Relaxed structures from a DFT study of these cases:
- the reaction EtSH → SEt* + H* (by S-H scission; EtSH = ethanethiol) on bare Cu(111)
- the reaction EtSH → SH* + C2H5* (EtSH = ethanethiol) on bare Cu(111)
- ethanethiol adsorbed on bare Cu(111)

They can include metastable forms and reference structures, such as a clean host or a free molecule. Learned potentials proposed many of the starting structures, and made any amorphous part.

A slab (C2Cu64H6S), relaxed in r2SCAN+rVV10 with the first 32 atoms held:
73
Lattice="10.07 0 0 -5.035 8.7209 0 0 0 25" pbc="T T F"
Cu 0 1.454 6
Cu 2.518 1.454 6
Cu 5.035 1.454 6
Cu 7.552 1.454 6
Cu -1.259 3.634 6
Cu 1.259 3.634 6
Cu 3.776 3.634 6
Cu 6.294 3.634 6
Cu -2.518 5.814 6
Cu 0 5.814 6
Cu 2.518 5.814 6
Cu 5.035 5.814 6
Cu -3.776 7.994 6
Cu -1.259 7.994 6
Cu 1.259 7.994 6
Cu 3.776 7.994 6
Cu 1.259 0.727 8.056
Cu 3.776 0.727 8.056
Cu 6.294 0.727 8.056
Cu 8.811 0.727 8.056
Cu 0 2.907 8.056
Cu 2.518 2.907 8.056
Cu 5.035 2.907 8.056
Cu 7.552 2.907 8.056
Cu -1.259 5.087 8.056
Cu 1.259 5.087 8.056
Cu 3.776 5.087 8.056
Cu 6.294 5.087 8.056
Cu -2.518 7.267 8.056
Cu 0 7.267 8.056
Cu 2.518 7.267 8.056
Cu 5.035 7.267 8.056
Cu 2.505 0.006 10.091
Cu 5.028 0.005 10.094
Cu 7.548 0.005 10.094
Cu 10.061 0.005 10.096
Cu 1.248 2.184 10.095
Cu 3.768 2.185 10.101
Cu 6.286 2.184 10.1
Cu 8.804 2.184 10.097
Cu -0.008 4.381 10.131
Cu 2.508 4.364 10.097
Cu 5.027 4.365 10.1
Cu 7.545 4.365 10.098
Cu -1.252 6.537 10.129
Cu 1.238 6.538 10.122
Cu 3.77 6.549 10.092
Cu 6.285 6.547 10.094
Cu -0.011 1.457 12.135
Cu 2.506 1.459 12.142
Cu 5.024 1.463 12.14
Cu 7.542 1.457 12.144
Cu -1.286 3.621 12.125
Cu 1.265 3.62 12.125
Cu 3.771 3.636 12.142
Cu 6.278 3.636 12.138
Cu -2.55 5.816 12.12
Cu 2.535 5.814 12.111
Cu 5.024 5.821 12.139
Cu -3.79 8.003 12.132
Cu -1.281 8.026 12.111
Cu 1.257 8.023 12.115
Cu 3.768 8 12.136
Cu -0.014 5.822 12.272
S 0.207 5.788 14.6
H -2.723 6.009 14.636
H 1.332 6.523 14.718
H -1.008 7.868 14.716
C -0.942 6.997 15.374
C -2.294 6.349 15.585
H -2.985 7.078 16.009
H -2.228 5.492 16.256
H -0.485 7.294 16.319

A slab (C2Cu64H6S), relaxed in r2SCAN+rVV10 with the first 32 atoms held:
73
Lattice="10.07 0 0 -5.035 8.7209 0 0 0 25" pbc="T T F"
Cu 0 1.454 6
Cu 2.518 1.454 6
Cu 5.035 1.454 6
Cu 7.552 1.454 6
Cu -1.259 3.634 6
Cu 1.259 3.634 6
Cu 3.776 3.634 6
Cu 6.294 3.634 6
Cu -2.518 5.814 6
Cu 0 5.814 6
Cu 2.518 5.814 6
Cu 5.035 5.814 6
Cu -3.776 7.994 6
Cu -1.259 7.994 6
Cu 1.259 7.994 6
Cu 3.776 7.994 6
Cu 1.259 0.727 8.056
Cu 3.776 0.727 8.056
Cu 6.294 0.727 8.056
Cu 8.811 0.727 8.056
Cu 0 2.907 8.056
Cu 2.518 2.907 8.056
Cu 5.035 2.907 8.056
Cu 7.552 2.907 8.056
Cu -1.259 5.087 8.056
Cu 1.259 5.087 8.056
Cu 3.776 5.087 8.056
Cu 6.294 5.087 8.056
Cu -2.518 7.267 8.056
Cu 0 7.267 8.056
Cu 2.518 7.267 8.056
Cu 5.035 7.267 8.056
Cu 2.51 0.004 10.099
Cu 5.029 0.002 10.093
Cu 7.544 0.003 10.095
Cu 10.062 0.004 10.1
Cu 1.25 2.186 10.099
Cu 3.768 2.184 10.095
Cu 6.287 2.202 10.129
Cu 8.803 2.185 10.101
Cu -0.007 4.367 10.095
Cu 2.507 4.368 10.091
Cu 5.041 4.357 10.125
Cu 7.532 4.357 10.128
Cu -1.263 6.545 10.09
Cu 1.251 6.545 10.097
Cu 3.766 6.544 10.094
Cu 6.285 6.544 10.095
Cu 5.013 1.443 12.117
Cu 7.556 1.438 12.124
Cu -0.005 1.457 12.139
Cu 2.502 1.457 12.135
Cu -1.244 3.639 12.125
Cu 1.249 3.64 12.141
Cu 3.739 3.637 12.111
Cu -2.515 5.845 12.112
Cu -0.007 5.822 12.136
Cu 2.506 5.82 12.137
Cu 5.015 5.843 12.118
Cu -3.786 8.004 12.141
Cu -1.268 7.999 12.138
Cu 1.25 7.996 12.133
Cu 3.767 7.998 12.143
Cu 6.281 3.639 12.271
H 4.85 1.326 14.609
S 6.434 3.808 14.595
H 6.307 5.145 14.723
H 4.029 3.711 14.75
C 4.84 3.347 15.388
C 4.779 1.846 15.571
H 3.821 1.571 16.015
H 5.583 1.486 16.214
H 4.81 3.872 16.344

A slab (C2Cu64H6S), relaxed in r2SCAN+rVV10 with the first 32 atoms held:
73
Lattice="10.07 0 0 -5.035 8.7209 0 0 0 25" pbc="T T F"
Cu 0 1.454 6
Cu 2.518 1.454 6
Cu 5.035 1.454 6
Cu 7.552 1.454 6
Cu -1.259 3.634 6
Cu 1.259 3.634 6
Cu 3.776 3.634 6
Cu 6.294 3.634 6
Cu -2.518 5.814 6
Cu 0 5.814 6
Cu 2.518 5.814 6
Cu 5.035 5.814 6
Cu -3.776 7.994 6
Cu -1.259 7.994 6
Cu 1.259 7.994 6
Cu 3.776 7.994 6
Cu 1.259 0.727 8.056
Cu 3.776 0.727 8.056
Cu 6.294 0.727 8.056
Cu 8.811 0.727 8.056
Cu 0 2.907 8.056
Cu 2.518 2.907 8.056
Cu 5.035 2.907 8.056
Cu 7.552 2.907 8.056
Cu -1.259 5.087 8.056
Cu 1.259 5.087 8.056
Cu 3.776 5.087 8.056
Cu 6.294 5.087 8.056
Cu -2.518 7.267 8.056
Cu 0 7.267 8.056
Cu 2.518 7.267 8.056
Cu 5.035 7.267 8.056
Cu 2.508 0.007 10.093
Cu 10.061 0.007 10.094
Cu 1.25 2.185 10.096
Cu 3.765 2.185 10.092
Cu 6.285 2.185 10.094
Cu 8.805 2.185 10.094
Cu -0.007 4.363 10.095
Cu 2.508 4.361 10.092
Cu 5.026 4.364 10.101
Cu 7.544 4.363 10.099
Cu -1.266 6.545 10.097
Cu 3.767 6.546 10.098
Cu 6.285 6.545 10.099
Cu 1.251 6.56 10.126
Cu 0.007 8.717 10.128
Cu 2.497 8.718 10.127
Cu -0.009 1.461 12.132
Cu 2.505 1.463 12.131
Cu 5.016 1.484 12.117
Cu 7.547 1.487 12.117
Cu -1.268 3.641 12.143
Cu 1.248 3.637 12.137
Cu 3.764 3.638 12.142
Cu 6.282 3.644 12.142
Cu -2.533 5.816 12.135
Cu -0.024 5.8 12.122
Cu 2.523 5.796 12.116
Cu 5.029 5.816 12.141
Cu -3.788 8.001 12.135
Cu -1.293 7.998 12.117
Cu 3.791 7.994 12.122
Cu 1.237 7.996 12.268
H -1.448 8.009 14.494
S 1.577 7.993 14.561
H 5.237 1.136 14.96
H 1.233 6.75 14.955
C 5.3 0.174 15.477
C -1.068 8.186 15.507
H 3.231 0.079 16.03
H -0.999 7.221 16.013
H 5.692 0.349 16.48

A slab (C2Cu64H6S), relaxed in r2SCAN+rVV10 with the first 32 atoms held:
73
Lattice="10.07 0 0 -5.035 8.7209 0 0 0 25" pbc="T T F"
Cu 0 1.454 6
Cu 2.518 1.454 6
Cu 5.035 1.454 6
Cu 7.552 1.454 6
Cu -1.259 3.634 6
Cu 1.259 3.634 6
Cu 3.776 3.634 6
Cu 6.294 3.634 6
Cu -2.518 5.814 6
Cu 0 5.814 6
Cu 2.518 5.814 6
Cu 5.035 5.814 6
Cu -3.776 7.994 6
Cu -1.259 7.994 6
Cu 1.259 7.994 6
Cu 3.776 7.994 6
Cu 1.259 0.727 8.056
Cu 3.776 0.727 8.056
Cu 6.294 0.727 8.056
Cu 8.811 0.727 8.056
Cu 0 2.907 8.056
Cu 2.518 2.907 8.056
Cu 5.035 2.907 8.056
Cu 7.552 2.907 8.056
Cu -1.259 5.087 8.056
Cu 1.259 5.087 8.056
Cu 3.776 5.087 8.056
Cu 6.294 5.087 8.056
Cu -2.518 7.267 8.056
Cu 0 7.267 8.056
Cu 2.518 7.267 8.056
Cu 5.035 7.267 8.056
Cu 2.505 0.004 10.09
Cu 5.027 0.004 10.095
Cu 7.547 0.004 10.093
Cu 10.061 0.004 10.097
Cu 1.249 2.182 10.093
Cu 3.768 2.184 10.099
Cu 6.286 2.184 10.101
Cu 8.803 2.183 10.095
Cu -0.009 4.382 10.129
Cu 2.509 4.363 10.095
Cu 5.027 4.365 10.099
Cu 7.545 4.365 10.101
Cu -1.254 6.537 10.128
Cu 1.237 6.537 10.124
Cu 3.771 6.548 10.091
Cu 6.285 6.547 10.095
Cu -0.012 1.454 12.133
Cu 2.506 1.458 12.137
Cu 5.023 1.464 12.142
Cu 7.541 1.457 12.143
Cu -1.282 3.619 12.124
Cu 1.261 3.622 12.117
Cu 3.771 3.636 12.136
Cu 6.279 3.637 12.14
Cu -2.552 5.818 12.125
Cu 2.535 5.816 12.111
Cu 5.025 5.82 12.141
Cu -3.79 8.001 12.136
Cu -1.283 8.026 12.112
Cu 1.257 8.023 12.116
Cu 3.766 7.999 12.136
Cu -0.007 5.819 12.272
H 1.382 3.476 14.613
S -0.131 5.999 14.599
H 2.272 5.838 14.733
H 0.033 7.332 14.718
C 1.458 5.5 15.38
C 1.48 3.999 15.571
H 2.436 3.7 16.006
H 0.674 3.666 16.226
H 1.511 6.03 16.332

A slab (C2Cu64H6S), relaxed in r2SCAN+rVV10 with the first 32 atoms held:
73
Lattice="10.07 0 0 -5.035 8.7209 0 0 0 25" pbc="T T F"
Cu 0 1.454 6
Cu 2.518 1.454 6
Cu 5.035 1.454 6
Cu 7.552 1.454 6
Cu -1.259 3.634 6
Cu 1.259 3.634 6
Cu 3.776 3.634 6
Cu 6.294 3.634 6
Cu -2.518 5.814 6
Cu 0 5.814 6
Cu 2.518 5.814 6
Cu 5.035 5.814 6
Cu -3.776 7.994 6
Cu -1.259 7.994 6
Cu 1.259 7.994 6
Cu 3.776 7.994 6
Cu 1.259 0.727 8.056
Cu 3.776 0.727 8.056
Cu 6.294 0.727 8.056
Cu 8.811 0.727 8.056
Cu 0 2.907 8.056
Cu 2.518 2.907 8.056
Cu 5.035 2.907 8.056
Cu 7.552 2.907 8.056
Cu -1.259 5.087 8.056
Cu 1.259 5.087 8.056
Cu 3.776 5.087 8.056
Cu 6.294 5.087 8.056
Cu -2.518 7.267 8.056
Cu 0 7.267 8.056
Cu 2.518 7.267 8.056
Cu 5.035 7.267 8.056
Cu 2.507 0.005 10.095
Cu 5.026 0.004 10.097
Cu 7.547 0.005 10.092
Cu 10.063 0.005 10.096
Cu 1.25 2.183 10.094
Cu 3.767 2.186 10.099
Cu 6.286 2.186 10.099
Cu 8.806 2.185 10.095
Cu -0.008 4.38 10.127
Cu 2.51 4.365 10.094
Cu 5.027 4.367 10.1
Cu 7.546 4.366 10.098
Cu -1.254 6.538 10.127
Cu 1.236 6.537 10.128
Cu 3.77 6.548 10.092
Cu 6.283 6.549 10.092
Cu -0.009 1.457 12.133
Cu 2.508 1.458 12.142
Cu 5.024 1.466 12.136
Cu 7.544 1.46 12.137
Cu -1.284 3.621 12.123
Cu 1.271 3.62 12.118
Cu 3.773 3.638 12.141
Cu 6.279 3.638 12.139
Cu -2.556 5.819 12.117
Cu 2.533 5.815 12.116
Cu 5.024 5.822 12.142
Cu -3.788 8.002 12.138
Cu -1.278 8.022 12.122
Cu 1.258 8.021 12.117
Cu 3.771 8 12.129
Cu -0.006 5.829 12.268
H 1.607 7.977 14.524
S -0.218 5.556 14.562
H -1.008 6.579 14.947
H 2.098 5.549 14.965
C 1.286 6.065 15.486
C 1.507 7.559 15.532
H 0.682 8.07 16.031
H 2.429 7.783 16.074
H 1.191 5.636 16.484

A slab (C2Cu64H6S), relaxed in r2SCAN+rVV10 with the first 32 atoms held:
73
Lattice="10.07 0 0 -5.035 8.7209 0 0 0 25" pbc="T T F"
Cu 0 1.454 6
Cu 2.518 1.454 6
Cu 5.035 1.454 6
Cu 7.552 1.454 6
Cu -1.259 3.634 6
Cu 1.259 3.634 6
Cu 3.776 3.634 6
Cu 6.294 3.634 6
Cu -2.518 5.814 6
Cu 0 5.814 6
Cu 2.518 5.814 6
Cu 5.035 5.814 6
Cu -3.776 7.994 6
Cu -1.259 7.994 6
Cu 1.259 7.994 6
Cu 3.776 7.994 6
Cu 1.259 0.727 8.056
Cu 3.776 0.727 8.056
Cu 6.294 0.727 8.056
Cu 8.811 0.727 8.056
Cu 0 2.907 8.056
Cu 2.518 2.907 8.056
Cu 5.035 2.907 8.056
Cu 7.552 2.907 8.056
Cu -1.259 5.087 8.056
Cu 1.259 5.087 8.056
Cu 3.776 5.087 8.056
Cu 6.294 5.087 8.056
Cu -2.518 7.267 8.056
Cu 0 7.267 8.056
Cu 2.518 7.267 8.056
Cu 5.035 7.267 8.056
Cu 2.507 0.003 10.095
Cu 5.026 0.004 10.097
Cu 7.548 0.005 10.093
Cu 10.062 0.004 10.097
Cu 1.25 2.18 10.091
Cu 3.768 2.184 10.101
Cu 6.286 2.184 10.102
Cu 8.804 2.182 10.093
Cu -0.009 4.382 10.126
Cu 2.51 4.366 10.095
Cu 5.028 4.365 10.101
Cu 7.544 4.365 10.097
Cu -1.254 6.538 10.129
Cu 1.238 6.538 10.123
Cu 3.77 6.548 10.095
Cu 6.285 6.547 10.097
Cu -0.01 1.455 12.133
Cu 2.506 1.458 12.141
Cu 5.025 1.464 12.142
Cu 7.544 1.458 12.144
Cu -1.284 3.621 12.119
Cu 1.265 3.617 12.109
Cu 3.77 3.637 12.141
Cu 6.28 3.636 12.142
Cu -2.554 5.812 12.124
Cu 2.533 5.816 12.119
Cu 5.023 5.82 12.144
Cu -3.788 8 12.137
Cu -1.277 8.025 12.124
Cu 1.258 8.024 12.115
Cu 3.768 8.001 12.137
Cu -0.008 5.817 12.263
S -0.038 5.968 14.582
H 1.367 4.022 14.715
H 1.111 6.637 14.817
H -0.329 3.691 15.058
C 0.5 4.364 15.288
C 0.783 4.452 16.773
H 1.608 5.136 16.977
H 1.064 3.465 17.147
H -0.093 4.794 17.325

A slab (C2Cu64H6S), relaxed in r2SCAN+rVV10 with the first 32 atoms held:
73
Lattice="10.07 0 0 -5.035 8.7209 0 0 0 25" pbc="T T F"
Cu 0 1.454 6
Cu 2.518 1.454 6
Cu 5.035 1.454 6
Cu 7.552 1.454 6
Cu -1.259 3.634 6
Cu 1.259 3.634 6
Cu 3.776 3.634 6
Cu 6.294 3.634 6
Cu -2.518 5.814 6
Cu 0 5.814 6
Cu 2.518 5.814 6
Cu 5.035 5.814 6
Cu -3.776 7.994 6
Cu -1.259 7.994 6
Cu 1.259 7.994 6
Cu 3.776 7.994 6
Cu 1.259 0.727 8.056
Cu 3.776 0.727 8.056
Cu 6.294 0.727 8.056
Cu 8.811 0.727 8.056
Cu 0 2.907 8.056
Cu 2.518 2.907 8.056
Cu 5.035 2.907 8.056
Cu 7.552 2.907 8.056
Cu -1.259 5.087 8.056
Cu 1.259 5.087 8.056
Cu 3.776 5.087 8.056
Cu 6.294 5.087 8.056
Cu -2.518 7.267 8.056
Cu 0 7.267 8.056
Cu 2.518 7.267 8.056
Cu 5.035 7.267 8.056
Cu 2.513 0.006 10.087
Cu 5.043 0.015 10.145
Cu 1.255 2.186 10.089
Cu 3.767 2.183 10.083
Cu 6.288 2.178 10.093
Cu 8.806 2.182 10.096
Cu -0.005 4.368 10.088
Cu 2.529 4.358 10.116
Cu 5.028 4.365 10.087
Cu 7.529 4.357 10.117
Cu -3.78 6.547 10.097
Cu -1.262 6.547 10.094
Cu 1.252 6.556 10.111
Cu 3.765 6.555 10.114
Cu 2.509 8.712 10.112
Cu 5.015 8.716 10.123
Cu 0.013 1.485 12.127
Cu 2.495 1.455 12.12
Cu 7.562 1.477 12.101
Cu -1.265 3.642 12.13
Cu 1.25 3.64 12.125
Cu -2.524 5.818 12.135
Cu -0.029 5.806 12.121
Cu 2.508 5.78 12.123
Cu 5.049 5.824 12.11
Cu -3.762 8.002 12.132
Cu -1.287 8.002 12.129
Cu 5.005 1.485 12.175
Cu 3.77 3.639 12.182
Cu 6.285 3.64 12.185
Cu 1.196 8.018 12.215
Cu 3.823 8.022 12.214
H 5.026 2.923 13.131
S 2.516 7.81 14.017
H 7.173 1.428 14.577
H -0.415 1.125 14.788
C 7.594 0.579 15.125
C 8.993 0.863 15.62
H 6.913 0.333 15.941
H 4.383 8.718 16.13
H 8.977 1.705 16.317
